Relaxed structures from a DFT study of a Si dangling bond (backed by three O) near the interface of SiO2 on the polar faces of 4H-SiC

They can include metastable forms and reference structures, such as a clean host or a free molecule. Learned potentials proposed many of the starting structures, and made any amorphous part.

A periodic cell (C182H15O126Si240, net moment 1 μB), relaxed in HSE06:
563
Lattice="10.6704 11.089 0 -11.524 11.089 0 -0.8096 0.6209 25.9901" pbc="T T T"
C 4.058 4.633 0.514
C 3.631 15.722 0.514
C 3.166 7.624 0.639
C 2.739 18.713 0.638
C 0.969 5.3 0.735
C -4.944 6.863 0.714
C 6.154 6.863 0.715
C -2.826 9.032 0.713
C 8.272 9.032 0.713
C -3.561 12.136 0.745
C 7.536 12.136 0.745
C -6.589 12.722 0.659
C 4.508 12.722 0.66
C 0.542 16.389 0.735
C 1.886 2.381 0.774
C -1.083 3.052 0.804
C -1.914 6.068 0.816
C 0.181 8.29 0.817
C -5.793 9.817 0.793
C 5.304 9.817 0.793
C -8.78 10.561 0.773
C 2.317 10.561 0.773
C -0.674 11.203 0.781
C 10.423 11.203 0.781
C 1.459 13.47 0.774
C -1.51 14.141 0.804
C -4.493 14.979 0.791
C 6.604 14.979 0.791
C -2.341 17.157 0.816
C -0.246 19.379 0.817
Si 2.75 5.852 1.181
Si -7.897 13.986 1.244
Si 3.2 13.986 1.244
Si 2.323 16.941 1.182
Si -6.223 8.086 1.342
Si 4.874 8.086 1.342
Si -4.065 10.327 1.283
Si 7.033 10.327 1.283
Si -5.79 16.218 1.304
Si 5.307 16.218 1.304
Si 0.606 3.579 1.399
Si -2.361 4.32 1.401
Si -0.227 6.585 1.447
Si -3.245 7.322 1.358
Si 1.893 8.819 1.355
Si -1.117 9.5 1.388
Si -7.064 11.043 1.373
Si 4.033 11.043 1.373
Si -10.066 11.751 1.394
Si 1.032 11.751 1.394
Si -4.928 13.265 1.363
Si 6.169 13.265 1.363
Si 0.179 14.668 1.398
Si -2.788 15.409 1.402
Si -0.654 17.674 1.447
Si -3.672 18.411 1.358
Si 1.467 19.908 1.355
Si -1.544 20.589 1.388
Si -1.892 12.455 1.511
Si 9.205 12.455 1.511
C 2.75 5.843 3.132
C 2.323 16.932 3.132
C -3.223 7.319 3.24
C -6.221 8.072 3.224
C 4.876 8.073 3.224
C 1.904 8.805 3.241
C -4.064 10.313 3.2
C 7.033 10.313 3.2
C -7.063 11.036 3.25
C 4.034 11.036 3.25
C -4.931 13.24 3.246
C 6.166 13.24 3.246
C -7.904 13.987 3.17
C 3.193 13.987 3.17
C -5.798 16.2 3.203
C 5.299 16.2 3.203
C -3.65 18.408 3.24
C 1.477 19.894 3.241
C 0.618 3.609 3.274
C -2.363 4.357 3.272
C -0.222 6.572 3.298
C -1.099 9.521 3.268
C -10.056 11.757 3.271
C 1.041 11.757 3.271
C -1.923 12.477 3.343
C 9.174 12.477 3.344
C 0.192 14.698 3.274
C -2.79 15.446 3.272
C -0.649 17.661 3.298
C -1.526 20.61 3.268
Si 2.341 4.126 3.828
Si 4.446 6.341 3.828
Si -4.507 8.572 3.84
Si 6.59 8.572 3.84
Si -6.216 14.476 3.849
Si 4.881 14.476 3.849
Si 1.914 15.215 3.828
Si 4.02 17.43 3.828
Si 0.21 1.895 3.929
Si -0.653 4.844 3.898
Si -3.662 5.595 3.859
Si 1.496 7.072 3.857
Si -1.517 7.804 3.894
Si -7.492 9.307 3.871
Si 3.605 9.307 3.871
Si 0.617 10.026 3.887
Si -2.373 10.75 3.906
Si 8.724 10.75 3.906
Si -5.354 11.518 3.868
Si 5.743 11.518 3.868
Si -8.34 12.268 3.863
Si 2.757 12.268 3.863
Si -0.217 12.984 3.929
Si -3.227 13.722 3.897
Si 7.87 13.722 3.897
Si -1.08 15.933 3.899
Si -4.088 16.684 3.859
Si 1.069 18.161 3.857
Si -1.944 18.893 3.894
Si 0.19 21.115 3.887
C 2.343 4.126 5.737
C -3.657 5.596 5.749
C 4.452 6.344 5.731
C -4.509 8.566 5.738
C 6.588 8.566 5.738
C -6.213 14.47 5.747
C 4.885 14.47 5.747
C 1.916 15.215 5.737
C -4.084 16.685 5.749
C 4.025 17.433 5.731
C 0.2 1.897 5.8
C -0.656 4.849 5.774
C 1.493 7.073 5.75
C -1.514 7.807 5.774
C -7.491 9.304 5.763
C 3.606 9.305 5.763
C 0.62 10.029 5.779
C -2.375 10.754 5.784
C 8.722 10.754 5.784
C -5.356 11.506 5.758
C 5.742 11.506 5.758
C -8.341 12.262 5.763
C 2.756 12.262 5.763
C -0.227 12.986 5.8
C -3.229 13.721 5.775
C 7.868 13.721 5.775
C -1.082 15.938 5.775
C 1.066 18.162 5.75
C -1.941 18.896 5.774
C 0.193 21.118 5.779
Si 0.64 3.629 6.383
Si -2.371 4.361 6.375
Si 2.762 5.844 6.384
Si -0.217 6.578 6.372
Si -3.234 7.328 6.363
Si -6.214 8.067 6.372
Si 4.883 8.067 6.372
Si 1.907 8.798 6.391
Si -1.088 9.531 6.401
Si -4.084 10.277 6.398
Si 7.014 10.277 6.398
Si -7.061 11.026 6.392
Si 4.036 11.026 6.393
Si -10.043 11.757 6.406
Si 1.054 11.757 6.406
Si -1.946 12.484 6.388
Si 9.151 12.484 6.388
Si -4.94 13.226 6.379
Si 6.157 13.226 6.38
Si -7.912 13.982 6.389
Si 3.185 13.982 6.389
Si 0.213 14.718 6.383
Si -2.798 15.45 6.375
Si -5.796 16.2 6.362
Si 5.301 16.2 6.362
Si 2.335 16.933 6.384
Si -0.643 17.667 6.372
Si -3.661 18.417 6.364
Si 1.48 19.887 6.391
Si -1.515 20.62 6.401
C -0.212 6.583 8.246
C -3.236 7.334 8.237
C -5.799 16.202 8.243
C 5.299 16.202 8.243
C -0.639 17.672 8.246
C -3.663 18.423 8.237
C 0.645 3.629 8.259
C -2.367 4.358 8.251
C 2.759 5.842 8.28
C -6.211 8.065 8.265
C 4.886 8.065 8.265
C -9.19 8.798 8.28
C 1.907 8.798 8.28
C -1.086 9.536 8.283
C -4.084 10.281 8.287
C 7.013 10.281 8.288
C -7.063 11.022 8.287
C 4.034 11.022 8.287
C -10.045 11.76 8.293
C 1.052 11.76 8.293
C -1.948 12.48 8.258
C 9.149 12.481 8.258
C -4.944 13.216 8.26
C 6.153 13.216 8.26
C -7.911 13.975 8.286
C 3.186 13.975 8.286
C 0.218 14.718 8.259
C -2.793 15.447 8.25
C 2.332 16.931 8.28
C -1.513 20.625 8.283
Si -1.057 3.106 8.849
Si -1.935 6.116 8.823
Si -1.483 14.195 8.848
Si -4.533 14.947 8.834
Si 6.564 14.947 8.835
Si -2.361 17.205 8.824
Si 1.053 5.347 8.911
Si -4.934 6.832 8.888
Si -7.908 7.566 8.916
Si 3.189 7.566 8.916
Si 0.198 8.302 8.901
Si -2.801 9.047 8.903
Si -5.789 9.785 8.921
Si 5.308 9.785 8.922
Si -8.765 10.523 8.916
Si 2.332 10.523 8.916
Si -11.761 11.267 8.908
Si -0.664 11.267 8.908
Si -3.65 12.008 8.915
Si 7.447 12.008 8.916
Si -6.642 12.741 8.94
Si 4.455 12.741 8.94
Si -9.614 13.491 8.925
Si 1.483 13.491 8.925
Si -7.49 15.698 8.917
Si 3.607 15.698 8.917
Si 0.626 16.436 8.911
Si -5.36 17.921 8.887
Si -0.229 19.39 8.901
Si -3.228 20.136 8.903
C -1.044 3.093 10.707
C -1.935 6.121 10.67
C -1.471 14.182 10.707
C -4.541 14.937 10.683
C 6.556 14.937 10.683
C -2.362 17.21 10.67
C 1.052 5.342 10.818
C -4.932 6.83 10.782
C -7.904 7.568 10.819
C 3.193 7.568 10.819
C 0.194 8.295 10.789
C -2.802 9.045 10.795
C -5.788 9.784 10.824
C 5.309 9.784 10.824
C -8.77 10.524 10.802
C 2.328 10.524 10.802
C -11.766 11.274 10.797
C -0.668 11.274 10.797
C -3.646 12.012 10.823
C 7.451 12.012 10.824
C -9.616 13.499 10.828
C 1.481 13.499 10.828
C -7.486 15.698 10.821
C 3.611 15.698 10.822
C 0.625 16.431 10.818
C -5.359 17.919 10.782
C -0.233 19.384 10.789
C -3.229 20.134 10.795
C -6.644 12.739 10.866
C 4.453 12.739 10.867
Si -2.365 4.354 11.088
Si -2.792 15.443 11.088
Si -5.326 5.093 11.385
Si -0.258 6.561 11.394
Si -3.216 7.299 11.384
Si -9.201 8.799 11.416
Si 1.897 8.799 11.417
Si -1.084 9.543 11.392
Si -4.078 10.28 11.437
Si 7.019 10.28 11.438
Si -10.053 11.765 11.405
Si 1.045 11.765 11.406
Si -4.919 13.254 11.448
Si 6.178 13.254 11.449
Si -5.753 16.182 11.385
Si -0.685 17.65 11.394
Si -3.642 18.388 11.384
Si -1.511 20.632 11.393
Si -1.511 1.426 11.452
Si 0.603 3.622 11.455
Si 2.764 5.843 11.451
Si -6.197 8.06 11.461
Si 4.901 8.061 11.461
Si -7.076 10.998 11.479
Si 4.021 10.998 11.479
Si -1.937 12.515 11.451
Si -7.924 13.99 11.497
Si 3.174 13.991 11.499
Si 0.176 14.711 11.455
Si 2.337 16.932 11.451
C -2.358 4.337 12.811
C -2.785 15.426 12.81
C -5.28 5.081 13.264
C -0.286 6.53 13.292
C -3.197 7.268 13.278
C -9.22 8.795 13.289
C 1.877 8.795 13.29
C -1.082 9.557 13.26
C -4.078 10.28 13.324
C 7.019 10.28 13.325
C -10.049 11.766 13.261
C 1.048 11.766 13.261
C -5.707 16.169 13.263
C -0.713 17.619 13.293
C -3.624 18.357 13.278
C -1.508 20.646 13.26
C -1.515 1.452 13.426
C 0.563 3.626 13.407
C 2.784 5.858 13.354
C -6.179 8.055 13.402
C 4.918 8.055 13.401
C -7.078 10.98 13.4
C 4.019 10.98 13.401
C -1.942 12.541 13.426
C -4.904 13.267 13.378
C 6.193 13.267 13.379
C 0.136 14.714 13.406
C 2.357 16.947 13.354
C -7.943 14.01 13.457
C 3.154 14.011 13.459
Si -0.905 4.792 13.839
Si -3.46 5.435 13.786
Si -1.502 7.813 13.84
Si -1.332 15.881 13.839
Si -3.887 16.524 13.786
Si -1.929 18.902 13.841
Si -2.742 2.881 13.869
Si -6.543 6.298 13.916
Si 4.555 6.298 13.915
Si 1.42 7.071 13.889
Si -10.48 10.045 13.879
Si 0.617 10.045 13.879
Si -2.369 10.774 13.924
Si 8.728 10.774 13.925
Si -3.17 13.97 13.868
Si 0.993 18.16 13.89
Si 0.223 1.873 13.989
Si 2.246 4.196 14.038
Si -4.434 8.525 13.955
Si 6.663 8.525 13.955
Si -7.543 9.214 14.03
Si 3.554 9.214 14.031
Si -5.355 11.519 13.962
Si 5.742 11.519 13.963
Si -8.364 12.236 13.958
Si 2.733 12.236 13.959
Si -0.204 12.961 13.988
Si -6.178 14.503 13.954
Si 4.921 14.504 13.956
Si 1.818 15.286 14.038
C -2.379 4.406 15.127
C -2.806 15.495 15.127
H 1.259 7.14 15.336
H 0.832 18.231 15.337
O -6.305 6.161 15.544
O 4.793 6.162 15.543
O -1.559 7.942 15.469
O -10.429 10.214 15.523
O 0.668 10.213 15.523
O -1.986 19.031 15.47
O 0.425 1.656 15.649
O -4.105 8.56 15.584
O 6.991 8.56 15.584
O -7.774 8.939 15.647
O 3.325 8.939 15.648
O -2.363 10.51 15.554
O 8.734 10.51 15.555
O -5.461 11.534 15.578
O 5.636 11.535 15.579
O -8.575 12.117 15.587
O 2.522 12.116 15.588
O -0.003 12.745 15.648
O -6.02 14.716 15.584
O 5.084 14.719 15.586
O 1.997 4.484 15.655
O 1.561 15.575 15.653
Si -2.61 9.001 16.119
Si -3.039 20.089 16.12
H -2.396 4.446 16.212
Si -9.998 11.632 16.213
Si 1.098 11.632 16.213
H -2.824 15.535 16.212
Si -6.339 16.004 16.509
Si 4.755 16.003 16.513
H -0.705 1.764 17.084
Si 2.4 5.139 17.089
O 2.436 6.753 17.081
Si -8.026 8.247 17.107
Si 3.071 8.247 17.108
Si -5.309 11.839 17.142
Si 5.785 11.839 17.144
H -1.134 12.86 17.083
Si 1.969 16.226 17.088
O 2.013 17.84 17.083
O -4.08 12.865 17.325
O 7.017 12.862 17.328
O -7.642 15.671 17.403
O 3.448 15.661 17.396
O -4.833 5.278 17.648
O -5.24 16.357 17.635
O -2.348 8.943 17.686
O -6.644 12.55 17.739
O 4.453 12.554 17.739
O -2.779 20.032 17.687
O -6.571 8.191 17.793
O 4.525 8.185 17.797
O -9.877 11.492 17.814
O 1.217 11.492 17.814
O -1.085 1.548 17.944
O -5.037 10.408 17.86
O 6.053 10.406 17.861
O -1.512 12.645 17.944
O -9.024 9.096 18.058
O 2.075 9.099 18.059
O 1.508 4.594 18.322
O 1.077 15.683 18.323
Si -2.924 13.249 18.385
Si 8.176 13.246 18.384
O -2.388 3.779 18.507
O -2.822 14.871 18.514
Si -5.527 9.072 18.637
Si 5.566 9.071 18.64
O -2.156 6.48 18.706
O -2.587 17.57 18.712
Si -2.713 7.987 18.93
Si -9.623 10.319 18.932
Si 1.473 10.321 18.933
Si -3.143 19.078 18.933
O -4.323 8.074 19.038
O -4.753 19.165 19.043
Si -6.977 13.306 19.136
Si 4.117 13.309 19.136
Si -5.227 5.039 19.242
Si -5.661 16.134 19.236
O -8.534 13.702 19.271
O 2.557 13.699 19.271
O -6.036 14.569 19.406
O 5.046 14.577 19.409
Si -2.409 5.073 19.482
Si -2.842 16.165 19.488
Si 1.886 3.719 19.646
Si 1.453 14.805 19.646
H -6.275 5.939 19.714
O 0.066 10.02 19.655
O -0.36 21.109 19.655
O -3.351 12.548 19.779
O 7.748 12.552 19.781
O -6.237 9.558 19.989
O 4.855 9.559 19.99
O -3.884 5.228 20.127
O -4.319 16.32 20.136
O 0.531 3.015 20.183
O -8.588 10.659 20.152
O 2.506 10.663 20.154
O 0.097 14.105 20.183
O -2.053 8.594 20.257
O -6.57 12.254 20.281
O 4.527 12.256 20.28
O -2.48 19.686 20.259
O -1.318 4.851 20.644
Si -7.042 10.767 20.666
Si 4.053 10.771 20.667
O -1.75 15.942 20.65
Si -1.009 9.687 20.814
Si -1.435 20.778 20.814
O 2.439 4.663 20.87
O 2.006 15.748 20.872
Si -0.512 3.601 21.287
O -1.853 10.974 21.31
O 9.247 10.977 21.311
Si -2.851 12.252 21.279
Si 8.249 12.255 21.28
Si -0.945 14.689 21.289
O -1.548 2.459 21.734
O -1.98 13.546 21.734
O 1.058 6.699 21.764
O 0.629 17.786 21.765
O -0.242 9.01 22.07
O -0.668 20.099 22.069
Si 1.66 5.248 22.173
O -6.58 10.685 22.218
O 4.518 10.689 22.218
O -4.175 12.027 22.205
O 6.925 12.03 22.207
Si 1.229 16.334 22.175
O 0.418 4.219 22.481
O -0.013 15.306 22.484
Si 0.197 7.634 22.765
Si -0.23 18.723 22.766
Si -5.473 11.53 23.064
Si 5.626 11.533 23.064
O -1.12 6.788 23.224
O -1.548 17.878 23.225
O 2.538 5.495 23.51
O 2.108 16.582 23.511
O -6.3 12.659 23.843
O 4.8 12.661 23.844
O 1.147 7.921 24.05
O 0.721 19.01 24.049
O -2.264 4.462 24.13
O -2.691 15.552 24.13
O -7.403 14.789 24.244
O 3.694 14.79 24.244
O -1.34 2.034 24.34
O -6.025 5.997 24.327
O -7.164 8.188 24.288
O -4.423 8.249 24.306
O 3.933 8.187 24.289
O -4.932 10.653 24.296
O 6.166 10.654 24.295
O -1.767 13.123 24.34
O -6.449 17.086 24.328
O -4.85 19.339 24.306
O -8.719 10.118 24.353
O 2.378 10.118 24.353
O -2.387 10.38 24.361
O -11.098 11.253 24.355
O -0.001 11.253 24.355
O -8.895 12.673 24.385
O 2.203 12.672 24.385
O -2.813 21.469 24.361
Si -1.503 5.877 24.494
Si -1.931 16.966 24.494
Si -7.844 16.264 24.617
Si 3.251 16.263 24.617
Si -5.782 7.517 24.839
Si 5.315 7.517 24.839
Si -8.659 8.565 24.78
Si 2.438 8.564 24.78
Si -3.785 9.678 24.849
Si 7.312 9.678 24.849
Si -7.442 13.293 24.764
Si 3.656 13.293 24.765
Si -9.599 11.325 24.922
Si 1.499 11.325 24.922
Si -1.466 11.632 24.909
Si 9.632 11.631 24.909
Si -2.299 3.123 25.072
Si -2.727 14.212 25.072
O -0.097 5.666 25.314
O -0.525 16.755 25.314
O -2.54 6.765 25.375
O -4.076 13.234 25.36
O 7.021 13.234 25.36
O -2.967 17.854 25.375
H 0.994 3.01 25.671
H -0.647 8.866 25.713
H -6.632 10.449 25.691
H 4.465 10.449 25.691
H 0.567 14.099 25.671
H -5.272 15.587 25.687
H 5.825 15.587 25.687
H -1.075 19.955 25.713
